Relaxed crystal structures

TlAuTe2 (P4/mbm), relaxed in r2SCAN:
{"group": "P4/mbm", "cell": {"a": 8.172, "c": 3.952}, "sites": [["Tl", "2b", 0, 0, 0.5], ["Au", "2c", 0, 0.5, 0.5], ["Te", "4g", 0.1555, 0.6555, 0]]}

TlInTe2 (I-4m2), relaxed in r2SCAN:
{"group": "I-4m2", "cell": {"a": 4.341, "c": 15.165}, "sites": [["Tl", "2a", 0, 0, 0], ["In", "2c", 0, 0.5, 0.25], ["Te", "4e", 0, 0, 0.3683]]}

TlTaTe3 (P63/mmc), relaxed in r2SCAN:
{"group": "P6_3/mmc", "cell": {"a": 7.814, "c": 6.243}, "sites": [["Tl", "2d", "1/3", "2/3", 0.75], ["Ta", "2a", 0, 0, 0], ["Te", "6h", 0.1706, 0.3412, 0.25]]}

TlAuTe2 (P2/m), relaxed in r2SCAN:
{"group": "P2/m", "cell": {"a": 4.705, "b": 3.976, "c": 7.318, "beta": 100.56}, "sites": [["Tl", "1b", 0, 0.5, 0], ["Au", "1h", 0.5, 0.5, 0.5], ["Te", "2m", 0.5633, 0, 0.2671]]}
